Relaxed structures: Fm-3m InTe(111) on R-3m Bi2Te2Se(0001)

7 cells of InTe(111) on 7 of Bi2Te2Se(0001), with [3-2-1] along [41-50]; the film is strained by −1.7% and −1.7% in the plane and +2.1% along its normal. The learned potential PET-MAD placed the film on the substrate, for up to three pairs of terminations. DFT then relaxed up to 6 Å on each side of the interface, with the rest of the substrate held and the rest of the film rigid, and the same atoms of each slab alone.

The interface (42 Bi, 28 In, 21 Se and 70 Te atoms), relaxed in r2SCAN+rVV10:
161
Lattice="-2.1532 11.1881 0 -8.6126 -7.4588 0 0 0 57.6" pbc="T T F"
Te -6.451 -3.725 7.185
Te -8.604 0.005 7.185
Te -4.298 0.005 7.185
Te -10.757 3.734 7.185
Te -6.451 3.734 7.185
Te -2.145 3.734 7.185
Te -4.298 7.463 7.185
Bi -8.606 -2.481 8.94
Bi -4.3 -2.481 8.94
Bi -6.453 1.248 8.94
Bi -2.147 1.248 8.94
Bi -8.606 4.977 8.94
Bi -4.3 4.977 8.94
Bi -2.147 8.707 8.94
Se -8.608 -4.969 10.79
Se -6.455 -1.24 10.79
Se -2.148 -1.24 10.79
Se -8.608 2.49 10.79
Se -4.302 2.49 10.79
Se -6.455 6.219 10.79
Se -2.148 6.219 10.79
Bi -6.46 -3.729 12.627
Bi -8.613 0 12.627
Bi -4.306 0 12.627
Bi 0 0 12.627
Bi -6.46 3.729 12.627
Bi -2.153 3.729 12.627
Bi -4.306 7.459 12.627
Te -8.613 -2.486 14.386
Te -4.306 -2.486 14.386
Te -6.46 1.243 14.386
Te -2.153 1.243 14.386
Te -8.613 4.973 14.386
Te -4.306 4.973 14.386
Te -2.153 8.702 14.386
Te -8.613 -4.973 17.49
Te -6.46 -1.243 17.49
Te -2.153 -1.243 17.49
Te -8.613 2.486 17.49
Te -4.306 2.486 17.49
Te -6.46 6.216 17.49
Te -2.153 6.216 17.49
Bi -6.46 -3.729 19.249
Bi -8.613 0 19.249
Bi -4.306 0 19.249
Bi 0 0 19.249
Bi -6.46 3.729 19.249
Bi -2.153 3.729 19.249
Bi -4.306 7.459 19.249
Se -8.613 -2.486 21.095
Se -4.306 -2.486 21.095
Se -6.46 1.243 21.095
Se -2.153 1.243 21.095
Se -8.613 4.973 21.095
Se -4.306 4.973 21.095
Se -2.153 8.702 21.095
Bi -8.613 -4.973 22.942
Bi -6.46 -1.243 22.942
Bi -2.153 -1.243 22.942
Bi -8.613 2.486 22.942
Bi -4.306 2.486 22.942
Bi -6.46 6.216 22.942
Bi -2.153 6.216 22.942
Te -6.46 -3.729 24.701
Te -8.613 0 24.701
Te -4.306 0 24.701
Te 0 0 24.701
Te -6.46 3.729 24.701
Te -2.153 3.729 24.701
Te -4.306 7.459 24.701
Te -8.613 -2.486 27.805
Te -4.306 -2.486 27.805
Te -6.46 1.243 27.805
Te -2.153 1.243 27.805
Te -8.613 4.973 27.805
Te -4.306 4.973 27.805
Te -2.153 8.702 27.805
Bi -8.613 -4.973 29.564
Bi -6.46 -1.243 29.564
Bi -2.153 -1.243 29.564
Bi -8.613 2.486 29.564
Bi -4.306 2.486 29.564
Bi -6.46 6.216 29.564
Bi -2.153 6.216 29.564
Se -6.428 -3.733 31.391
Se -8.655 0 31.38
Se -4.298 0.024 31.412
Se -2.171 3.695 31.425
Se -6.465 3.75 31.421
Se -4.282 7.452 31.444
Se -0.009 0.005 31.471
Bi -8.596 -2.5 33.217
Bi -4.296 -2.445 33.233
Bi -6.506 1.236 33.214
Bi -4.297 4.966 33.221
Bi -2.156 1.23 33.279
Bi -8.625 4.992 33.254
Bi -2.158 8.701 33.277
Te -6.477 -1.24 35.018
Te -8.607 2.519 35.042
Te -4.392 2.453 35
Te -2.102 6.16 35.021
Te -6.431 6.268 34.999
Te -8.613 -4.941 35.053
Te -2.15 -1.261 35.086
In -0.113 0.246 37.741
In -8.214 -2.788 37.813
In -4.29 -1.32 37.826
In -7.371 1.15 37.828
In -3.217 3.048 37.919
In -3.074 7.377 37.893
In -7.112 5.393 38.004
Te -2.628 0.582 39.637
Te -9.906 1.701 39.628
Te -5.87 3.171 39.641
Te -7.404 -5.166 39.7
Te -5.572 7.486 39.664
Te -2.001 5.091 39.785
Te -6.633 -1.022 39.888
In -8.47 3.665 41.505
In -4.502 5.24 41.533
In -3.842 9.479 41.497
In -5.733 -3.336 41.599
In -9.095 -0.552 41.613
In -5.057 0.947 41.573
In -1.144 2.573 41.565
Te -8.162 -2.93 43.423
Te -4.164 -1.332 43.423
Te -0.165 0.266 43.423
Te -7.547 1.332 43.423
Te -3.549 2.93 43.423
Te -6.932 5.594 43.423
Te -2.933 7.192 43.423
In -7.24 -5.239 45.249
In -6.624 -0.977 45.249
In -2.626 0.622 45.249
In -10.008 1.687 45.249
In -6.009 3.285 45.249
In -2.01 4.884 45.249
In -5.394 7.548 45.249
Te -5.703 -3.285 46.943
Te -9.086 -0.621 46.943
Te -5.088 0.977 46.943
Te -1.089 2.576 46.943
Te -8.471 3.641 46.943
Te -4.473 5.24 46.943
Te -3.857 9.502 46.943
In -8.17 -2.941 49.048
In -4.171 -1.343 49.048
In -0.172 0.256 49.048
In -7.554 1.321 49.048
In -3.556 2.919 49.048
In -6.939 5.583 49.048
In -2.941 7.181 49.048
Te -7.248 -5.25 50.471
Te -6.633 -0.987 50.471
Te -2.634 0.611 50.471
Te -10.016 1.676 50.471
Te -6.018 3.275 50.471
Te -2.019 4.873 50.471
Te -5.402 7.537 50.471

The strained slab of Fm-3m InTe(111) alone (28 In and 28 Te atoms), relaxed in r2SCAN+rVV10:
56
Lattice="-2.1532 11.1881 0 -8.6126 -7.4588 0 0 0 25.92" pbc="T T F"
In -8.174 -2.906 6.644
In -4.176 -1.307 6.644
In -0.177 0.291 6.644
In -7.559 1.357 6.644
In -3.56 2.955 6.644
In -6.944 5.619 6.644
In -2.945 7.217 6.644
Te -7.274 -5.222 8.548
Te -6.659 -0.959 8.547
Te -2.66 0.639 8.547
Te -10.042 1.705 8.548
Te -6.043 3.303 8.547
Te -2.045 4.901 8.547
Te -5.428 7.565 8.547
In -5.726 -3.274 10.391
In -9.11 -0.611 10.391
In -5.111 0.988 10.391
In -1.113 2.586 10.391
In -8.495 3.652 10.392
In -4.496 5.25 10.391
In -3.881 9.512 10.392
Te -8.18 -2.918 12.269
Te -4.181 -1.319 12.269
Te -0.182 0.279 12.269
Te -7.564 1.344 12.269
Te -3.566 2.943 12.269
Te -6.949 5.607 12.269
Te -2.95 7.205 12.269
In -7.257 -5.226 14.095
In -6.641 -0.964 14.095
In -2.643 0.634 14.095
In -10.025 1.7 14.095
In -6.026 3.298 14.095
In -2.028 4.896 14.095
In -5.411 7.56 14.095
Te -5.72 -3.272 15.789
Te -9.104 -0.608 15.789
Te -5.105 0.99 15.789
Te -1.106 2.588 15.789
Te -8.488 3.654 15.789
Te -4.49 5.252 15.789
Te -3.874 9.514 15.789
In -8.187 -2.929 17.895
In -4.188 -1.33 17.895
In -0.189 0.268 17.895
In -7.572 1.333 17.895
In -3.573 2.932 17.895
In -6.956 5.596 17.895
In -2.958 7.194 17.895
Te -7.265 -5.237 19.317
Te -6.65 -0.975 19.317
Te -2.651 0.623 19.317
Te -10.033 1.689 19.317
Te -6.035 3.287 19.317
Te -2.036 4.886 19.317
Te -5.419 7.549 19.317

The interface (42 Bi, 28 In, 21 Se and 70 Te atoms), relaxed in r2SCAN+rVV10:
161
Lattice="-2.1532 11.1881 0 -8.6126 -7.4588 0 0 0 57.6" pbc="T T F"
Te -6.451 -3.725 6.813
Te -8.604 0.005 6.813
Te -4.298 0.005 6.813
Te -10.757 3.734 6.813
Te -6.451 3.734 6.813
Te -2.145 3.734 6.813
Te -4.298 7.463 6.813
Bi -8.606 -2.481 8.568
Bi -4.3 -2.481 8.568
Bi -6.453 1.248 8.568
Bi -2.147 1.248 8.568
Bi -8.606 4.977 8.568
Bi -4.3 4.977 8.568
Bi -2.147 8.707 8.568
Se -8.608 -4.969 10.419
Se -6.455 -1.24 10.419
Se -2.148 -1.24 10.419
Se -8.608 2.49 10.419
Se -4.302 2.49 10.419
Se -6.455 6.219 10.419
Se -2.148 6.219 10.419
Bi -6.46 -3.729 12.255
Bi -8.613 0 12.255
Bi -4.306 0 12.255
Bi 0 0 12.255
Bi -6.46 3.729 12.255
Bi -2.153 3.729 12.255
Bi -4.306 7.459 12.255
Te -8.613 -2.486 14.014
Te -4.306 -2.486 14.014
Te -6.46 1.243 14.014
Te -2.153 1.243 14.014
Te -8.613 4.973 14.014
Te -4.306 4.973 14.014
Te -2.153 8.702 14.014
Te -8.613 -4.973 17.118
Te -6.46 -1.243 17.118
Te -2.153 -1.243 17.118
Te -8.613 2.486 17.118
Te -4.306 2.486 17.118
Te -6.46 6.216 17.118
Te -2.153 6.216 17.118
Bi -6.46 -3.729 18.877
Bi -8.613 0 18.877
Bi -4.306 0 18.877
Bi 0 0 18.877
Bi -6.46 3.729 18.877
Bi -2.153 3.729 18.877
Bi -4.306 7.459 18.877
Se -8.613 -2.486 20.724
Se -4.306 -2.486 20.724
Se -6.46 1.243 20.724
Se -2.153 1.243 20.724
Se -8.613 4.973 20.724
Se -4.306 4.973 20.724
Se -2.153 8.702 20.724
Bi -8.613 -4.973 22.57
Bi -6.46 -1.243 22.57
Bi -2.153 -1.243 22.57
Bi -8.613 2.486 22.57
Bi -4.306 2.486 22.57
Bi -6.46 6.216 22.57
Bi -2.153 6.216 22.57
Te -6.46 -3.729 24.329
Te -8.613 0 24.329
Te -4.306 0 24.329
Te 0 0 24.329
Te -6.46 3.729 24.329
Te -2.153 3.729 24.329
Te -4.306 7.459 24.329
Te -8.613 -2.486 27.433
Te -4.306 -2.486 27.433
Te -6.46 1.243 27.433
Te -2.153 1.243 27.433
Te -8.613 4.973 27.433
Te -4.306 4.973 27.433
Te -2.153 8.702 27.433
Bi -8.613 -4.973 29.192
Bi -6.46 -1.243 29.192
Bi -2.153 -1.243 29.192
Bi -8.613 2.486 29.192
Bi -4.306 2.486 29.192
Bi -6.46 6.216 29.192
Bi -2.153 6.216 29.192
Se -6.446 -3.742 31.029
Se -8.619 -0.014 31.029
Se -4.312 0.009 31.019
Se 0 0.004 31.047
Se -6.471 3.728 31.038
Se -2.157 3.725 31.034
Se -4.296 7.465 31.031
Bi -4.319 4.976 32.85
Bi -8.6 -2.506 32.866
Bi -4.305 -2.472 32.876
Bi -6.477 1.235 32.88
Bi -2.166 1.239 32.88
Bi -8.619 4.971 32.892
Bi -2.146 8.709 32.876
Te -8.636 -4.991 34.636
Te -6.456 -1.257 34.639
Te -2.144 -1.246 34.636
Te -8.601 2.482 34.649
Te -4.343 2.493 34.609
Te -2.136 6.191 34.582
Te -6.45 6.251 34.616
Te -7.783 -3.538 38.091
Te -3.821 -1.991 38.077
Te -7.179 0.702 38.066
Te -3.131 2.288 38.132
Te -10.573 3.364 38.057
Te -6.561 4.905 38.123
Te -2.6 6.57 38.192
In -5.33 -3.944 39.53
In -8.699 -1.236 39.544
In -4.725 0.332 39.515
In -0.668 1.945 39.536
In -8.138 2.976 39.529
In -3.521 8.923 39.541
In -4.112 4.57 39.587
Te -6.888 -5.888 41.599
Te -6.266 -1.621 41.616
Te -2.268 -0.044 41.609
Te -9.638 1.045 41.609
Te -5.646 2.626 41.616
Te -1.645 4.232 41.624
Te -5.052 6.9 41.625
In -7.809 -3.568 43.297
In -3.81 -1.97 43.297
In -7.193 0.694 43.297
In -3.195 2.292 43.297
In -10.577 3.358 43.297
In -6.578 4.956 43.297
In -2.579 6.554 43.297
Te -5.348 -3.923 45.123
Te -8.731 -1.26 45.123
Te -4.733 0.339 45.123
Te -0.734 1.937 45.123
Te -8.116 3.003 45.123
Te -4.117 4.601 45.123
Te -3.502 8.863 45.123
In -6.882 -5.878 46.982
In -6.267 -1.616 46.982
In -2.268 -0.018 46.982
In -9.651 1.047 46.982
In -5.652 2.646 46.982
In -1.653 4.244 46.982
In -5.037 6.908 46.982
Te -7.807 -3.571 48.801
Te -3.808 -1.973 48.801
Te -7.191 0.691 48.801
Te -3.193 2.289 48.801
Te -10.575 3.355 48.801
Te -6.576 4.953 48.801
Te -2.578 6.551 48.801
In -5.346 -3.924 50.795
In -8.73 -1.26 50.795
In -4.731 0.338 50.795
In -0.733 1.936 50.795
In -8.115 3.002 50.795
In -4.116 4.6 50.795
In -3.501 8.862 50.795

The strained slab of Fm-3m InTe(111) alone (28 In and 28 Te atoms), relaxed in r2SCAN+rVV10:
56
Lattice="-2.1532 11.1881 0 -8.6126 -7.4588 0 0 0 25.92" pbc="T T F"
Te -7.795 -3.566 6.625
Te -3.797 -1.968 6.625
Te -7.18 0.696 6.624
Te -3.182 2.295 6.624
Te -10.564 3.36 6.625
Te -6.565 4.958 6.624
Te -2.566 6.557 6.625
In -5.335 -3.918 8.055
In -8.719 -1.255 8.055
In -4.72 0.344 8.055
In -0.721 1.942 8.055
In -8.103 3.008 8.055
In -4.105 4.606 8.055
In -3.489 8.868 8.055
Te -6.876 -5.887 10.138
Te -6.261 -1.625 10.138
Te -2.262 -0.026 10.138
Te -9.644 1.039 10.138
Te -5.646 2.637 10.138
Te -1.647 4.236 10.138
Te -5.03 6.899 10.138
In -7.801 -3.567 11.823
In -3.802 -1.968 11.823
In -7.185 0.695 11.823
In -3.187 2.294 11.823
In -10.569 3.359 11.823
In -6.57 4.958 11.823
In -2.572 6.556 11.823
Te -5.34 -3.922 13.649
Te -8.723 -1.258 13.649
Te -4.725 0.34 13.649
Te -0.726 1.939 13.649
Te -8.108 3.004 13.649
Te -4.109 4.602 13.649
Te -3.494 8.864 13.649
In -6.874 -5.877 15.508
In -6.259 -1.615 15.508
In -2.26 -0.017 15.508
In -9.643 1.049 15.508
In -5.644 2.647 15.508
In -1.645 4.246 15.508
In -5.029 6.909 15.508
Te -7.799 -3.57 17.327
Te -3.8 -1.972 17.327
Te -7.183 0.692 17.327
Te -3.185 2.29 17.327
Te -10.567 3.356 17.327
Te -6.568 4.954 17.327
Te -2.57 6.553 17.327
In -5.338 -3.923 19.321
In -8.722 -1.259 19.321
In -4.723 0.339 19.321
In -0.725 1.938 19.321
In -8.107 3.003 19.321
In -4.108 4.601 19.321
In -3.493 8.864 19.321
